Relaxed structures: Al0.75Ga0.25As0.1875P0.8125/Al0.0625Ga0.9375As0.375P0.625 on Al0.875Ga0.125P(001)

Each layer is strained to the substrate's lattice, and an alloy is one quasirandom cell.

Bulk Al0.75Ga0.25As0.1875P0.8125, strained in its (001) plane (12 Al, 3 As, 4 Ga and 13 P atoms), relaxed in r2SCAN+rVV10:
32
Lattice="7.7216 0 0 0 7.7216 0 0 0 11.0549" pbc="T T T"
Al 3.906 0 0.669
Al 7.675 0.001 0.668
Ga 3.87 3.858 0.701
Ga 7.712 3.858 0.701
As 1.928 0 2.073
P 5.792 0.001 2.075
P 1.93 3.86 2.069
P 5.791 3.86 2.072
Al 5.793 1.934 3.434
Al 5.793 5.788 3.433
Al 1.93 1.972 3.484
Al 1.93 5.749 3.483
P 3.881 1.936 4.823
P 7.703 1.938 4.824
P 3.88 5.785 4.824
P 7.704 5.784 4.825
Al 3.903 0.001 6.187
Al 7.679 0.001 6.188
Al 3.911 3.859 6.19
Ga 7.674 3.859 6.198
P 5.791 0.001 7.604
As 1.935 3.867 7.599
P 5.789 3.861 7.6
As 1.93 7.717 7.601
Al 5.792 1.941 8.97
Al 5.792 5.782 8.972
Ga 1.928 1.935 9.051
Al 1.928 5.79 9.06
P 3.882 1.938 10.373
P 7.698 1.938 10.374
P 3.884 5.782 10.376
P 7.697 5.783 10.377

Bulk Al0.0625Ga0.9375As0.375P0.625, strained in its (001) plane (1 Al, 6 As, 15 Ga and 10 P atoms), relaxed in r2SCAN+rVV10:
32
Lattice="7.7216 0 0 0 7.7216 0 0 0 11.1294" pbc="T T T"
Ga 3.853 0.049 0.732
Ga 3.853 3.812 0.732
Al 0.005 0.002 0.784
Ga 0.006 3.859 0.775
P 1.946 0.015 2.112
P 5.772 0.015 2.113
P 1.944 3.846 2.109
P 5.776 3.846 2.11
Ga 1.98 5.79 3.435
Ga 1.934 1.932 3.482
Ga 5.787 1.932 3.5
Ga 5.739 5.789 3.455
P 0.014 1.931 4.845
P 3.847 1.932 4.848
As 0.012 5.791 4.847
P 3.846 5.79 4.848
Ga 0.045 0.05 6.248
Ga 3.818 0.002 6.201
Ga 0.045 3.811 6.249
Ga 3.817 3.859 6.201
P 1.947 0.015 7.627
As 5.777 0.016 7.628
P 1.948 3.845 7.625
As 5.776 3.845 7.626
Ga 1.981 1.932 9.014
Ga 1.933 5.789 8.965
Ga 5.791 5.789 9.043
Ga 5.743 1.932 9.093
As 0.019 1.926 10.455
P 3.844 1.931 10.457
As 0.02 5.796 10.456
As 3.843 5.79 10.456

A superlattice of the two layers (20 Al, 11 As, 28 Ga and 37 P atoms), relaxed in r2SCAN:
96
Lattice="7.7216 0 0 0 7.7216 0 0 0 33.2774" pbc="T T T"
Al 3.899 0.002 0.644
Al 7.679 0.041 0.673
Ga 7.72 3.826 0.704
Ga 3.861 3.857 0.681
As 1.935 0.006 2.073
P 5.782 0.006 2.061
P 1.935 3.854 2.072
P 5.784 3.855 2.059
Al 5.783 1.935 3.433
Al 5.791 5.788 3.422
Al 1.937 1.972 3.493
Al 1.929 5.749 3.481
P 3.883 1.936 4.836
P 7.699 1.937 4.822
P 3.882 5.785 4.823
P 7.7 5.785 4.822
Al 7.677 0.001 6.191
Al 3.912 3.862 6.198
Ga 7.673 3.86 6.201
Al 3.904 7.72 6.196
P 5.792 0 7.615
As 1.934 3.868 7.611
P 5.79 3.863 7.611
As 1.928 7.715 7.611
Al 5.792 1.941 8.985
Al 5.792 5.783 8.988
Ga 1.927 1.934 9.068
Al 1.927 5.791 9.079
P 3.885 1.938 10.393
P 7.695 1.937 10.396
P 3.885 5.783 10.396
P 7.694 5.784 10.397
Al 3.91 0 11.749
Al 7.672 7.721 11.749
Ga 3.872 3.858 11.781
Ga 7.71 3.859 11.782
P 1.93 3.862 13.145
As 1.93 7.72 13.15
P 5.792 0 13.166
P 5.791 3.861 13.163
Al 5.798 1.935 14.528
Al 5.791 5.787 14.536
Al 1.924 1.973 14.557
Al 1.932 5.748 14.566
P 3.87 1.94 15.896
P 7.713 1.94 15.917
P 3.871 5.782 15.916
P 7.713 5.782 15.916
Ga 3.865 0.013 17.265
Ga 3.877 3.849 17.279
Ga 7.71 3.862 17.296
Al 7.719 7.721 17.276
P 1.937 0.007 18.623
P 5.787 0.007 18.646
P 1.94 3.854 18.628
P 5.785 3.853 18.666
Ga 1.935 1.93 20
Ga 5.789 1.926 20.037
Ga 1.971 5.792 19.969
Ga 5.75 5.795 20.004
P 0.02 1.929 21.382
P 3.844 1.93 21.382
As 0.017 5.793 21.401
P 3.843 5.792 21.384
Ga 3.817 0.003 22.746
Ga 3.817 3.858 22.744
Ga 0.048 0.054 22.799
Ga 0.047 3.806 22.796
P 1.949 0.016 24.179
As 5.777 0.017 24.181
P 1.949 3.844 24.178
As 5.776 3.843 24.179
Ga 1.934 5.79 25.52
Ga 1.981 1.931 25.572
Ga 5.793 5.789 25.605
Ga 5.741 1.931 25.656
As 0.022 1.923 27.021
P 3.839 1.928 27.021
As 0.025 5.798 27.022
As 3.839 5.792 27.02
Ga 3.845 0.049 28.436
Ga 3.843 3.811 28.427
Al 0.008 0.002 28.491
Ga 0.014 3.858 28.473
P 1.945 0.016 29.838
P 5.77 0.015 29.814
P 1.945 3.844 29.828
P 5.773 3.845 29.787
Ga 5.732 5.774 31.14
Ga 1.933 1.936 31.22
Ga 5.784 1.947 31.193
Ga 1.987 5.785 31.165
As 7.712 5.786 32.548
P 3.868 1.94 32.575
P 7.71 1.94 32.568
P 3.869 5.78 32.573
